Relaxed structures from a DFT study of an O vacancy in amorphous In-Ga-Zn oxide (In:Ga:Zn = 1:1:2)

They can include metastable forms and reference structures, such as a clean host or a free molecule. Learned potentials proposed many of the starting structures, and made any amorphous part.

A periodic cell (Ga18In18O89Zn36, charge +2), relaxed in r2SCAN:
161
Lattice="12.7258 0 0 0 12.7258 0 0 0 12.7258" pbc="T T T"
O 7.145 11.681 0.106
In 3.541 2.29 0.233
Zn 0.123 5.542 0.177
Zn 3.122 6.57 0.19
Zn 10.639 7.4 0.158
Ga 0.581 8.853 0.306
O 12.441 1.022 0.406
O 9.904 2.464 0.355
O 4.192 4.284 0.366
Zn 6.314 9.987 0.398
O 9.938 12.246 0.351
O 7.391 8.305 0.608
O 12.349 10.4 0.768
O 2.241 8.408 0.935
Ga 8.295 3.116 1.039
O 12.438 7.372 0.973
O 7.017 1.772 1.131
Zn 3.468 9.9 1.141
In 0.969 12.146 1.084
O 2.205 1.201 1.384
Zn 10.715 0.899 1.637
O 9.612 9.783 1.622
Zn 8.487 11.571 1.556
Zn 0.373 2.467 1.684
O 12.472 4.433 1.713
O 6.157 5.45 1.957
O 10.076 6.893 2.034
Ga 8.71 8.221 1.983
O 3.756 6.573 2.084
O 5.234 9.547 2.063
Ga 4.457 4.712 2.214
Zn 10.557 4.957 2.344
O 2.43 11.074 2.251
O 4.36 2.657 2.514
In 5.728 7.486 2.485
O 8.908 3.923 2.577
In 11.205 10.66 2.686
Zn 3.181 0.115 2.774
Zn 5.967 1.447 2.775
Zn 2.319 7.61 2.848
O 5.027 12.526 2.799
Zn 11.944 7.421 2.871
O 11.64 1.931 2.982
O 9.906 12.294 3.038
O 0.031 12.029 3.076
Ga 5.688 10.902 3.31
O 7.486 11.264 3.273
O 7.607 7.944 3.382
O 1.442 2.737 3.511
In 0.602 4.572 3.81
O 11.975 9.078 3.764
O 3.62 4.698 3.933
O 0.898 6.625 3.894
Ga 3.231 2.889 3.993
Ga 7.934 3.79 4.101
In 1.354 10.663 4.126
Zn 0.291 1.006 4.192
O 6.994 2.176 4.207
O 11.269 4.748 4.232
O 2.458 8.912 4.246
Zn 10.776 2.784 4.445
Ga 8.871 11.646 4.403
O 2.168 0.004 4.529
O 5.394 7.311 4.717
O 5.17 10.278 4.908
O 7.023 5.053 5.039
Zn 4.833 5.538 5.167
In 7.593 7.112 5.275
O 9.127 3.036 5.4
O 9.706 10.321 5.367
In 4.01 8.653 5.562
O 3.313 2.339 5.732
Ga 7.898 1.646 5.772
O 12.06 1.935 5.804
Zn 10.82 5.753 5.788
Ga 1.269 6.621 5.841
O 9.674 7.27 5.783
O 8.751 0.042 5.906
In 11.394 9.044 5.853
O 0.216 10.488 5.859
O 1.27 4.709 5.995
Ga 3.01 0.527 6.072
O 12.319 7.132 6.455
Zn 5.688 11.084 6.546
O 2.82 7.191 6.627
O 4.703 12.716 6.595
Zn 6.571 4.004 6.763
Zn 10.719 1.135 6.897
O 4.853 4.828 6.923
Zn 0.026 3.376 6.993
O 6.733 2.103 7.107
In 3.034 3.819 7.289
In 9.249 10.998 7.323
O 11.102 4.533 7.423
O 7.425 7.414 7.39
O 4.493 9.627 7.428
Zn 0.34 11.645 7.357
O 1.928 0.076 7.466
O 7.198 10.468 7.565
Zn 9.314 7.686 7.718
O 11.208 12.223 7.791
Ga 5.399 1.073 7.9
O 7.993 4.666 7.923
O 10.422 9.313 7.917
O 9.416 1.969 8.049
Ga 9.576 3.782 8.219
Zn 11.962 6.228 8.242
Zn 6.277 8.801 8.153
O 1.325 2.984 8.4
O 4.101 2.201 8.531
Zn 3.431 6.757 8.469
In 2.957 10.247 8.603
O 0.949 10.353 8.712
In 6.765 5.926 9.011
O 5.254 7.295 9.044
Zn 8.085 1.035 9.109
O 6.346 0.173 9.154
O 3.247 4.934 9.156
O 0.773 6.072 9.238
O 10.437 6.986 9.213
In 2.343 1.153 9.266
O 8.929 11.915 9.266
Zn 7.038 11.151 9.515
Ga 10.73 12.309 9.584
O 2.962 8.427 9.792
O 3.475 11.944 9.77
Zn 10.948 8.973 9.862
Zn 4.384 3.558 10.017
O 9.552 4.081 10.119
In 1.461 4.324 10.218
O 0.711 0.35 10.296
O 6.716 9.412 10.284
O 6.067 4.372 10.405
Zn 1.352 7.428 10.44
O 10.805 1.133 10.548
Ga 9.677 5.936 10.539
O 7.961 6.591 10.648
O 11.321 10.875 10.564
In 0.709 10.932 10.664
Zn 7.75 3.426 10.811
In 4.821 8.482 10.788
O 2.839 2.654 10.957
O 7.718 1.481 11.13
O 0.307 8.849 11.204
Ga 12.469 1.489 11.333
O 12.623 3.328 11.334
Zn 8.012 8.402 11.429
O 9.958 8.713 11.622
Ga 3.809 11.807 11.562
Zn 10.754 3.687 11.804
O 1.671 5.895 11.834
Zn 9.425 0.902 11.887
O 10.844 5.672 11.966
O 4.562 10.183 12.13
O 4.708 0.605 12.228
O 4.892 7.025 12.208
O 2.088 11.363 12.181
Ga 6.569 0.641 12.424
Zn 10.523 10.487 12.426
O 7.859 4.356 12.519
In 6.066 5.353 12.475

A periodic cell (Ga18In18O89Zn36, charge +2), relaxed in HSE06:
161
Lattice="12.7258 0 0 0 12.7258 0 0 0 12.7258" pbc="T T T"
O 7.138 11.686 0.124
In 3.53 2.274 0.211
Zn 0.12 5.566 0.182
Zn 3.119 6.601 0.201
Zn 10.642 7.407 0.152
O 9.898 2.478 0.345
Ga 0.592 8.869 0.309
O 9.937 12.247 0.349
O 12.455 1.023 0.406
O 4.197 4.243 0.384
Zn 6.302 9.991 0.402
O 7.402 8.327 0.603
O 12.359 10.411 0.773
Ga 8.291 3.116 1.038
O 12.438 7.396 0.971
O 2.24 8.418 0.953
O 7.017 1.772 1.132
In 0.98 12.156 1.087
Zn 3.476 9.9 1.157
O 2.216 1.206 1.379
Zn 10.721 0.89 1.633
O 9.626 9.774 1.632
Zn 8.498 11.555 1.558
Zn 0.355 2.481 1.687
O 12.469 4.45 1.717
O 6.131 5.456 1.956
O 10.071 6.901 2.022
Ga 8.702 8.225 1.986
O 3.752 6.574 2.089
O 5.24 9.536 2.077
Ga 4.444 4.702 2.22
O 2.43 11.087 2.247
Zn 10.538 4.965 2.347
O 4.351 2.653 2.546
In 5.719 7.476 2.506
O 8.893 3.924 2.576
In 11.22 10.656 2.677
Zn 3.196 0.116 2.769
Zn 5.958 1.451 2.776
O 5.04 12.515 2.82
Zn 11.93 7.437 2.864
Zn 2.317 7.615 2.863
O 11.633 1.929 2.979
O 9.923 12.272 3.04
O 0.041 12.024 3.072
Ga 5.705 10.893 3.32
O 7.501 11.248 3.284
O 7.601 7.912 3.378
O 1.43 2.76 3.51
In 0.589 4.585 3.805
O 11.95 9.081 3.77
O 3.608 4.706 3.928
O 0.896 6.627 3.899
Ga 3.212 2.904 4.001
Ga 7.93 3.78 4.104
In 1.369 10.687 4.128
Zn 0.284 1.012 4.188
O 6.998 2.17 4.202
O 11.267 4.752 4.227
O 2.468 8.941 4.242
Ga 8.887 11.638 4.403
O 2.175 0.01 4.53
Zn 10.782 2.79 4.451
O 5.388 7.31 4.723
O 5.186 10.263 4.911
O 7.026 5.047 5.04
Zn 4.817 5.54 5.169
In 7.593 7.094 5.272
O 9.119 3.024 5.394
O 9.715 10.326 5.383
In 4.008 8.656 5.553
O 3.293 2.345 5.733
Ga 7.89 1.639 5.763
O 12.044 1.933 5.808
Zn 10.822 5.752 5.789
Ga 1.263 6.618 5.84
O 9.662 7.254 5.768
O 8.756 0.043 5.898
In 11.407 9.063 5.852
O 0.23 10.49 5.85
O 1.255 4.714 5.99
Ga 3.004 0.537 6.076
O 12.319 7.145 6.453
O 2.817 7.194 6.61
Zn 5.671 11.081 6.55
O 4.689 12.715 6.605
Zn 6.557 4.005 6.766
Zn 10.698 1.12 6.893
O 4.825 4.807 6.91
Zn 0.02 3.373 6.992
O 6.723 2.097 7.088
In 3.021 3.806 7.291
In 9.243 10.992 7.321
O 11.088 4.535 7.426
O 7.428 7.407 7.378
O 4.483 9.611 7.421
Zn 0.355 11.639 7.357
O 1.909 0.117 7.46
O 7.197 10.468 7.561
Zn 9.322 7.683 7.692
O 11.214 12.219 7.79
Ga 5.399 1.073 7.897
O 7.971 4.652 7.943
O 10.417 9.319 7.902
O 9.413 1.973 8.058
Zn 6.283 8.791 8.139
Ga 9.566 3.782 8.22
Zn 11.968 6.23 8.238
O 1.324 2.991 8.401
Zn 3.466 6.746 8.444
O 4.095 2.191 8.533
In 2.982 10.219 8.633
O 0.988 10.365 8.717
In 6.791 5.933 9.035
O 5.277 7.283 9.046
O 6.35 0.169 9.14
Zn 8.09 1.021 9.116
O 3.227 4.933 9.141
O 10.441 6.993 9.198
In 2.337 1.157 9.258
O 0.745 6.062 9.277
O 8.939 11.904 9.256
Zn 7.042 11.144 9.502
Ga 10.737 12.301 9.575
O 2.993 8.409 9.794
Zn 10.927 8.984 9.847
O 3.472 11.927 9.772
Zn 4.377 3.571 9.998
O 9.548 4.092 10.116
In 1.457 4.324 10.22
O 0.727 0.355 10.302
O 6.706 9.41 10.289
O 6.06 4.384 10.411
Zn 1.368 7.424 10.448
Ga 9.698 5.944 10.525
O 10.815 1.112 10.551
O 7.991 6.602 10.635
O 11.341 10.874 10.552
In 0.721 10.94 10.657
Zn 7.743 3.436 10.825
In 4.839 8.464 10.791
O 2.837 2.659 10.952
O 7.713 1.482 11.134
O 0.356 8.87 11.213
Ga 12.473 1.483 11.333
O 12.625 3.317 11.322
Zn 8.021 8.402 11.433
O 9.968 8.725 11.615
Ga 3.806 11.799 11.563
Zn 10.761 3.693 11.787
O 1.68 5.89 11.848
Zn 9.431 0.912 11.887
O 10.847 5.68 11.959
O 4.552 10.172 12.128
O 4.708 0.599 12.225
O 4.891 7.002 12.193
O 2.081 11.382 12.178
Ga 6.57 0.64 12.432
Zn 10.543 10.496 12.421
O 7.827 4.355 12.532
In 6.03 5.323 12.491

A periodic cell (Ga18In18O89Zn36, charge +2), relaxed in r2SCAN:
161
Lattice="12.7258 0 0 0 12.7258 0 0 0 12.7258" pbc="T T T"
Ga 0.717 8.776 0.03
Zn 10.78 7.366 0.112
O 7.127 11.663 0.132
O 12.507 1.12 0.258
O 10.03 12.309 0.311
O 9.826 2.493 0.373
O 2.484 8.424 0.359
Zn 0.704 5.545 0.53
O 7.419 8.166 0.524
Zn 6.153 10.055 0.466
O 12.525 10.332 0.456
O 12.596 7.352 0.841
Ga 8.201 3.107 1.022
In 0.867 12.088 0.99
O 6.966 1.72 1.166
Zn 10.799 0.993 1.431
O 2.134 1.191 1.389
O 12.221 4.296 1.376
O 2.669 5.416 1.363
Zn 8.534 11.614 1.379
Ga 4.302 4.484 1.47
Zn 0.417 2.51 1.717
O 5.549 5.873 1.725
O 9.549 9.841 1.708
Zn 3.287 9.387 1.794
O 10.136 6.953 2.01
Ga 8.738 8.213 1.98
O 5.299 9.672 2.18
O 2.321 11.012 2.22
Zn 10.497 5.006 2.328
O 4.347 2.914 2.505
O 8.782 3.968 2.555
Zn 3.101 0.187 2.692
Zn 12.053 7.518 2.733
Zn 5.887 1.583 2.812
O 11.589 1.852 2.935
In 5.609 7.612 2.947
O 4.943 12.64 2.868
O 12.547 11.973 3.038
Zn 2.552 6.403 3.059
O 9.188 12.198 3.09
In 10.83 10.761 3.166
O 3.522 8.011 3.311
O 7.623 7.935 3.384
O 1.403 2.933 3.489
O 0.727 6.535 3.62
Ga 5.152 10.973 3.552
O 11.931 9.103 3.742
Ga 3.208 3.192 3.966
Ga 7.849 3.772 4.14
O 3.487 5.006 4.149
In 1.402 10.82 4.098
Zn 0.232 1.048 4.169
In 0.52 4.626 4.21
O 11.163 4.669 4.204
O 6.862 2.198 4.34
O 2.039 0.17 4.402
Zn 10.65 2.724 4.355
O 3.683 10.47 4.629
O 6.662 10.972 4.63
Ga 8.393 11.59 4.612
O 6.943 5.232 4.651
O 5.539 7.412 5.12
Zn 5.057 5.413 5.191
O 9.816 10.463 5.224
In 7.71 7.06 5.322
O 9.06 3.039 5.393
In 3.809 8.547 5.457
O 3.36 2.369 5.613
O 11.951 1.937 5.745
O 9.76 7.306 5.733
Zn 10.795 5.708 5.77
In 11.528 8.924 5.815
O 0.488 10.263 5.828
Ga 3.031 0.545 5.938
Ga 7.794 1.726 5.944
O 8.688 0.101 5.99
O 1.222 4.627 6.234
Zn 5.804 11.072 6.412
O 12.247 7.01 6.528
O 4.65 12.596 6.564
Zn 10.568 1.094 6.799
O 2.775 7.28 6.782
Ga 1.204 6.382 6.905
O 4.704 4.832 7.005
Zn 12.627 3.229 7.067
O 1.826 0.128 7.24
O 4.625 9.608 7.195
O 6.587 1.948 7.309
In 9.403 11.005 7.319
Zn 0.359 11.571 7.266
In 3.047 3.561 7.399
O 11.006 4.475 7.41
O 7.636 7.506 7.421
O 7.891 4.733 7.481
O 7.337 10.469 7.487
Zn 6.149 3.746 7.724
Zn 9.484 7.79 7.691
O 11.251 12.22 7.671
O 10.631 9.322 7.834
O 9.253 1.965 7.928
Ga 5.26 0.809 8.04
Zn 6.335 8.826 7.988
Ga 9.367 3.786 8.054
Zn 3.88 6.382 8.181
O 1.247 2.91 8.394
Zn 11.698 6.05 8.396
In 3.04 10.124 8.418
O 3.941 1.967 8.519
O 1.035 10.303 8.591
O 0.835 6.079 8.772
In 7.081 6.045 8.919
O 5.408 7.269 8.898
Zn 8.047 0.972 9.121
In 2.19 0.951 9.156
O 9.047 11.94 9.237
O 6.323 0.011 9.263
O 3.244 4.847 9.298
O 10.347 6.99 9.343
Zn 7.198 11.068 9.461
Ga 10.93 12.37 9.538
O 3.454 11.833 9.614
O 6.173 4.256 9.718
O 3.056 8.463 9.724
O 9.188 4.175 9.883
Zn 11.139 8.921 9.932
O 0.376 0.191 9.954
Zn 1.493 7.378 10.134
In 1.378 4.224 10.151
O 6.856 9.32 10.163
O 10.812 1.197 10.474
O 11.35 10.843 10.487
Ga 9.571 5.813 10.605
In 4.909 8.41 10.645
In 0.747 10.864 10.558
Zn 4.55 4.638 10.725
Zn 7.561 3.43 10.807
O 7.887 6.641 10.813
O 0.285 8.697 10.917
O 1.993 2.166 10.982
O 12.375 3.439 11.033
Ga 12.595 1.589 11.142
O 7.676 1.485 11.151
Zn 8.196 8.601 11.332
Ga 3.839 11.612 11.416
O 1.589 5.881 11.522
O 4.866 6.564 11.698
O 10.056 8.772 11.7
Zn 9.476 1.007 11.785
O 4.713 10.073 11.909
O 2.078 11.567 12.013
O 4.695 0.428 12.122
O 10.481 5.63 12.12
Ga 6.531 0.635 12.41
Zn 11.116 3.831 12.419
Zn 10.693 10.55 12.425
O 4.343 3.729 12.468
O 7.536 4.319 12.548
In 3.291 1.937 12.56
Zn 3.106 6.653 12.577
In 6.718 6.189 12.691

A periodic cell (Ga18In18O89Zn36, charge +2), relaxed in HSE06:
161
Lattice="12.7258 0 0 0 12.7258 0 0 0 12.7258" pbc="T T T"
Ga 0.727 8.785 0.022
Zn 10.783 7.363 0.111
O 7.117 11.688 0.161
O 12.52 1.106 0.252
O 10.029 12.306 0.305
O 9.822 2.498 0.365
O 2.484 8.427 0.373
O 12.54 10.34 0.445
Zn 0.711 5.564 0.541
O 7.447 8.117 0.533
Zn 6.074 10.14 0.484
O 12.6 7.372 0.833
Ga 8.203 3.111 1.021
In 0.873 12.083 0.987
O 6.954 1.74 1.16
Zn 10.809 0.999 1.412
O 2.143 1.188 1.371
O 12.22 4.295 1.353
O 2.679 5.422 1.363
Zn 8.555 11.595 1.38
Ga 4.301 4.482 1.47
Zn 0.413 2.515 1.721
O 5.542 5.876 1.727
O 9.547 9.83 1.734
Zn 3.264 9.373 1.836
O 10.139 6.947 2.005
Ga 8.741 8.2 1.987
O 5.292 9.673 2.193
O 2.303 11.012 2.235
Zn 10.503 5.001 2.325
O 4.339 2.928 2.519
O 8.781 3.968 2.552
Zn 3.094 0.186 2.689
Zn 12.052 7.526 2.729
Zn 5.873 1.585 2.806
O 11.594 1.847 2.93
In 5.616 7.609 2.948
O 4.935 12.635 2.871
O 12.535 11.953 3.046
Zn 2.565 6.396 3.067
O 9.186 12.18 3.103
In 10.816 10.753 3.192
O 3.54 8.001 3.323
O 7.62 7.923 3.387
O 1.402 2.957 3.486
O 0.73 6.52 3.586
Ga 5.142 10.975 3.564
O 11.87 9.082 3.768
Ga 3.2 3.207 3.973
Ga 7.851 3.775 4.134
In 1.401 10.852 4.112
Zn 0.215 1.042 4.174
In 0.522 4.636 4.215
O 11.175 4.667 4.204
O 3.49 5.009 4.164
O 6.861 2.208 4.323
O 2.038 0.182 4.406
Zn 10.662 2.728 4.359
O 3.674 10.449 4.626
O 6.651 10.984 4.634
Ga 8.384 11.591 4.622
O 6.958 5.231 4.667
O 5.544 7.412 5.115
Zn 5.066 5.412 5.201
O 9.796 10.471 5.24
In 7.71 7.059 5.32
O 9.053 3.03 5.38
In 3.82 8.539 5.46
O 3.343 2.381 5.617
O 9.748 7.285 5.736
O 11.937 1.929 5.753
Zn 10.796 5.699 5.774
In 11.529 8.921 5.827
O 0.47 10.273 5.811
Ga 3.023 0.563 5.945
Ga 7.779 1.73 5.921
O 8.673 0.111 5.989
O 1.208 4.639 6.226
Zn 5.797 11.072 6.419
O 12.25 7.014 6.526
O 4.638 12.599 6.558
Zn 10.541 1.079 6.794
O 2.778 7.276 6.771
Ga 1.205 6.386 6.905
O 4.701 4.82 7.011
Zn 12.632 3.229 7.062
O 1.809 0.156 7.234
O 4.618 9.604 7.196
O 6.576 1.956 7.281
In 9.401 10.994 7.319
Zn 0.366 11.569 7.267
In 3.054 3.558 7.408
O 11.003 4.472 7.417
O 7.631 7.495 7.415
O 7.898 4.734 7.518
O 7.34 10.465 7.485
Zn 6.16 3.748 7.738
Zn 9.483 7.776 7.683
O 11.243 12.213 7.67
O 10.623 9.316 7.815
O 9.254 1.969 7.943
Ga 5.263 0.817 8.021
Zn 6.339 8.818 7.983
Ga 9.372 3.783 8.075
Zn 3.888 6.373 8.176
O 1.26 2.925 8.388
Zn 11.707 6.044 8.393
In 3.061 10.114 8.443
O 3.938 1.958 8.506
O 1.067 10.313 8.589
O 0.842 6.087 8.767
In 7.079 6.051 8.926
O 5.412 7.264 8.903
In 2.189 0.957 9.145
Zn 8.049 0.957 9.115
O 6.325 0.007 9.23
O 9.049 11.925 9.228
O 3.243 4.84 9.302
O 10.354 6.987 9.336
Zn 7.198 11.061 9.449
Ga 10.923 12.359 9.528
O 3.447 11.836 9.607
O 6.179 4.264 9.725
O 3.078 8.46 9.732
O 0.393 0.195 9.95
O 9.206 4.172 9.899
Zn 11.143 8.914 9.943
Zn 1.504 7.375 10.137
In 1.389 4.216 10.153
O 6.854 9.317 10.172
O 10.82 1.172 10.477
O 11.366 10.842 10.472
In 0.751 10.873 10.543
Ga 9.573 5.819 10.598
In 4.925 8.405 10.647
Zn 4.553 4.635 10.728
Zn 7.57 3.442 10.816
O 7.89 6.631 10.805
O 0.305 8.711 10.911
O 2.013 2.166 10.967
O 12.393 3.42 11.02
O 7.671 1.485 11.148
Ga 12.598 1.575 11.137
Zn 8.186 8.585 11.358
Ga 3.826 11.624 11.402
O 1.599 5.874 11.519
O 4.881 6.576 11.707
O 10.057 8.778 11.699
Zn 9.476 1.011 11.783
O 4.705 10.087 11.876
O 2.071 11.564 12.004
O 4.694 0.432 12.113
O 10.492 5.636 12.1
Ga 6.529 0.651 12.413
Zn 11.125 3.836 12.395
Zn 10.714 10.556 12.414
In 3.289 1.933 12.545
O 4.327 3.723 12.476
O 7.532 4.326 12.558
Zn 3.111 6.659 12.581
In 6.719 6.185 12.702

A periodic cell (Ga18In18O89Zn36, charge +2), relaxed in r2SCAN:
161
Lattice="12.7258 0 0 0 12.7258 0 0 0 12.7258" pbc="T T T"
Zn 3.254 6.296 0.126
O 7.139 11.639 0.117
Zn 0.157 5.55 0.189
Zn 10.635 7.408 0.157
In 3.505 2.321 0.251
Ga 0.573 8.851 0.288
O 12.442 1.021 0.404
O 9.91 2.478 0.364
Zn 6.306 9.94 0.362
O 9.925 12.253 0.367
O 3.813 4.349 0.509
O 7.441 8.104 0.531
O 12.329 10.399 0.761
O 2.215 8.434 0.934
Ga 8.291 3.111 1.039
O 12.424 7.375 0.968
Zn 3.467 9.88 1.148
In 0.968 12.141 1.097
O 7.063 1.731 1.153
O 2.193 1.194 1.396
Zn 10.729 0.902 1.644
O 9.558 9.763 1.622
Zn 8.478 11.577 1.575
Zn 0.399 2.466 1.684
O 12.479 4.434 1.708
O 6.184 5.545 1.978
O 10.067 6.869 2.034
Ga 8.71 8.181 2.011
O 5.289 9.555 2.044
O 3.787 6.644 2.089
Ga 4.486 4.753 2.182
Zn 10.577 4.93 2.335
O 2.453 11.085 2.253
O 4.419 2.642 2.506
O 8.898 3.945 2.568
In 5.644 7.531 2.678
In 11.196 10.639 2.67
Zn 3.194 0.129 2.769
Zn 5.994 1.439 2.794
Zn 2.287 7.628 2.792
O 5.036 12.528 2.808
Zn 11.949 7.404 2.873
O 11.664 1.932 2.986
O 9.928 12.283 3.045
O 0.03 12.012 3.075
Ga 5.706 10.915 3.311
O 7.496 11.305 3.303
O 7.591 7.968 3.408
O 1.478 2.757 3.499
In 0.621 4.577 3.807
O 11.94 9.061 3.762
O 3.69 4.711 3.918
O 0.905 6.631 3.888
Ga 3.275 2.906 3.964
Ga 7.953 3.795 4.108
In 1.37 10.672 4.122
Zn 0.314 1.005 4.19
O 7.021 2.178 4.22
O 11.285 4.753 4.23
O 2.471 8.917 4.221
Ga 8.897 11.659 4.423
O 2.172 0.015 4.53
Zn 10.806 2.788 4.452
O 5.404 7.321 4.828
O 5.189 10.25 4.894
O 7.036 5.067 5.032
Zn 4.874 5.507 5.188
In 7.619 7.114 5.31
O 9.154 3.051 5.398
O 9.702 10.318 5.391
In 3.976 8.672 5.591
O 3.322 2.359 5.713
Ga 7.925 1.662 5.783
O 12.079 1.933 5.807
Zn 10.825 5.745 5.796
Ga 1.266 6.624 5.843
O 9.689 7.274 5.795
O 8.797 0.066 5.921
In 11.4 9.046 5.857
O 0.23 10.485 5.855
O 1.29 4.717 5.987
Ga 3.031 0.548 6.064
O 4.747 0.031 6.549
O 12.318 7.135 6.457
Zn 5.69 11.106 6.519
O 2.802 7.213 6.641
Zn 6.631 4.035 6.804
Zn 10.712 1.144 6.887
Zn 0.043 3.381 6.991
O 4.895 4.835 6.954
O 6.773 2.134 7.122
In 3.058 3.826 7.287
In 9.261 10.997 7.343
Zn 0.342 11.657 7.345
O 11.128 4.534 7.43
O 7.437 7.458 7.413
O 4.476 9.681 7.423
O 1.98 0.035 7.468
O 7.193 10.493 7.565
Zn 9.33 7.693 7.733
O 8.099 4.801 7.841
O 11.216 12.238 7.791
Ga 5.415 1.108 7.879
O 10.45 9.316 7.937
O 9.426 1.99 8.059
Zn 6.255 8.832 8.121
Ga 9.587 3.804 8.228
Zn 11.947 6.232 8.251
O 1.337 2.988 8.395
O 4.089 2.202 8.497
Zn 3.42 6.775 8.476
In 2.939 10.298 8.595
O 0.928 10.37 8.716
In 6.742 5.928 8.983
O 5.256 7.344 9.02
O 6.344 0.208 9.148
Zn 8.087 1.067 9.123
O 3.245 4.952 9.15
O 0.77 6.09 9.224
O 10.413 6.985 9.238
In 2.359 1.166 9.263
O 8.93 11.935 9.267
Zn 7.022 11.189 9.501
Ga 10.732 12.341 9.58
O 2.945 8.456 9.774
O 3.478 11.96 9.793
Zn 11.041 8.985 9.871
Zn 4.403 3.578 10.013
O 9.524 4.084 10.129
O 6.14 4.269 10.118
In 1.462 4.338 10.206
O 0.717 0.375 10.287
O 6.709 9.464 10.317
Zn 1.353 7.442 10.44
Ga 9.658 5.924 10.548
O 10.805 1.154 10.558
O 11.326 10.914 10.567
O 7.922 6.605 10.74
In 0.71 10.962 10.665
Zn 7.672 3.421 10.835
In 4.79 8.495 10.774
O 2.866 2.669 10.945
O 7.713 1.468 11.161
O 0.267 8.86 11.179
Ga 12.474 1.504 11.335
O 12.627 3.343 11.333
Zn 8.098 8.54 11.307
O 9.989 8.745 11.616
Ga 3.804 11.821 11.587
Zn 10.753 3.692 11.799
O 1.66 5.922 11.801
Zn 9.43 0.916 11.899
O 10.815 5.678 11.979
O 4.938 6.969 12.112
O 4.548 10.178 12.133
O 2.078 11.371 12.187
O 4.703 0.61 12.267
Ga 6.567 0.616 12.447
Zn 10.534 10.525 12.413
O 7.849 4.366 12.526
In 6.682 6.032 12.659

A periodic cell (Ga18In18O89Zn36, charge +2), relaxed in HSE06:
161
Lattice="12.7258 0 0 0 12.7258 0 0 0 12.7258" pbc="T T T"
Zn 3.287 6.253 0.117
O 7.132 11.645 0.134
In 3.496 2.312 0.231
Zn 0.157 5.572 0.196
Zn 10.636 7.415 0.153
Ga 0.579 8.869 0.293
O 12.451 1.02 0.403
O 9.901 2.492 0.355
Zn 6.282 9.957 0.367
O 9.921 12.255 0.367
O 3.834 4.318 0.518
O 7.455 8.099 0.537
O 12.333 10.41 0.768
Ga 8.286 3.113 1.037
O 12.422 7.395 0.964
O 2.203 8.458 0.964
O 7.06 1.735 1.15
In 0.976 12.151 1.099
Zn 3.467 9.884 1.161
O 2.196 1.207 1.388
Zn 10.736 0.894 1.641
O 9.566 9.754 1.635
Zn 8.489 11.562 1.58
Zn 0.39 2.477 1.689
O 12.479 4.45 1.714
O 6.176 5.558 1.988
O 10.064 6.874 2.028
Ga 8.709 8.183 2.027
O 3.791 6.644 2.081
O 5.294 9.549 2.055
Ga 4.49 4.747 2.184
O 2.455 11.107 2.249
Zn 10.563 4.933 2.339
O 4.409 2.636 2.528
O 8.882 3.947 2.566
In 5.635 7.529 2.694
In 11.209 10.634 2.665
Zn 3.208 0.14 2.762
Zn 5.987 1.444 2.793
Zn 2.292 7.631 2.798
O 5.047 12.52 2.827
Zn 11.943 7.415 2.868
O 11.662 1.927 2.984
O 9.941 12.26 3.047
O 0.039 12.004 3.072
Ga 5.718 10.91 3.322
O 7.508 11.287 3.314
O 7.585 7.944 3.412
O 1.47 2.782 3.499
In 0.61 4.59 3.804
O 11.905 9.059 3.77
O 3.694 4.719 3.908
O 0.906 6.633 3.892
Ga 3.262 2.924 3.968
Ga 7.948 3.788 4.112
In 1.39 10.698 4.122
Zn 0.31 1.011 4.189
O 7.024 2.175 4.216
O 11.286 4.755 4.227
O 2.479 8.944 4.215
Ga 8.908 11.65 4.424
O 2.177 0.025 4.529
Zn 10.813 2.792 4.458
O 5.395 7.323 4.829
O 5.196 10.238 4.898
O 7.037 5.061 5.035
Zn 4.877 5.503 5.185
In 7.619 7.095 5.308
O 9.147 3.037 5.389
O 9.71 10.325 5.408
In 3.969 8.673 5.582
O 3.308 2.37 5.709
Ga 7.917 1.656 5.774
O 12.064 1.933 5.812
Zn 10.828 5.744 5.797
Ga 1.259 6.624 5.843
O 9.677 7.257 5.782
O 0.243 10.485 5.841
O 8.79 0.063 5.912
In 11.412 9.063 5.856
O 1.277 4.723 5.981
Ga 3.023 0.564 6.067
O 12.316 7.147 6.457
Zn 5.671 11.101 6.523
O 4.726 0.027 6.562
O 2.794 7.223 6.631
Zn 6.615 4.032 6.821
Zn 10.698 1.135 6.892
O 4.868 4.816 6.94
Zn 0.039 3.383 6.989
O 6.76 2.125 7.105
In 3.048 3.815 7.288
In 9.254 10.993 7.342
Zn 0.357 11.651 7.342
O 11.12 4.538 7.434
O 7.438 7.453 7.399
O 4.465 9.662 7.417
O 1.946 0.093 7.456
O 7.189 10.492 7.565
Zn 9.336 7.689 7.706
O 8.091 4.803 7.843
O 11.22 12.234 7.79
Ga 5.411 1.105 7.879
O 10.444 9.32 7.923
O 9.421 1.997 8.065
Zn 6.257 8.82 8.102
Ga 9.579 3.808 8.227
Zn 11.948 6.235 8.252
O 1.336 2.999 8.395
O 4.076 2.188 8.493
Zn 3.457 6.763 8.454
In 2.964 10.255 8.631
O 0.968 10.381 8.719
In 6.77 5.932 9.004
O 5.282 7.332 9.027
O 6.345 0.203 9.136
Zn 8.088 1.055 9.128
O 3.225 4.951 9.135
O 10.405 6.992 9.231
In 2.346 1.17 9.252
O 0.738 6.082 9.269
O 8.939 11.926 9.257
Zn 7.027 11.182 9.49
Ga 10.737 12.333 9.571
O 2.977 8.432 9.785
O 3.469 11.939 9.791
Zn 11.019 8.994 9.86
Zn 4.395 3.586 9.986
O 9.518 4.096 10.125
O 6.146 4.245 10.06
In 1.457 4.337 10.204
O 0.729 0.379 10.293
O 6.703 9.466 10.337
Ga 9.666 5.929 10.54
Zn 1.368 7.434 10.458
O 10.812 1.134 10.56
O 11.344 10.913 10.555
O 7.933 6.602 10.748
In 0.719 10.97 10.656
Zn 7.656 3.427 10.846
In 4.812 8.475 10.782
O 2.866 2.672 10.939
O 7.707 1.466 11.165
O 0.308 8.879 11.188
Ga 12.476 1.497 11.335
O 12.625 3.332 11.319
Zn 8.101 8.534 11.318
O 9.993 8.758 11.612
Ga 3.796 11.816 11.583
Zn 10.756 3.698 11.779
O 1.674 5.907 11.814
Zn 9.433 0.927 11.901
O 10.809 5.685 11.975
O 4.963 6.947 12.101
O 4.533 10.17 12.129
O 2.068 11.391 12.181
O 4.701 0.605 12.263
Zn 10.554 10.537 12.409
Ga 6.565 0.617 12.454
O 7.813 4.365 12.536
In 6.704 6.054 12.696
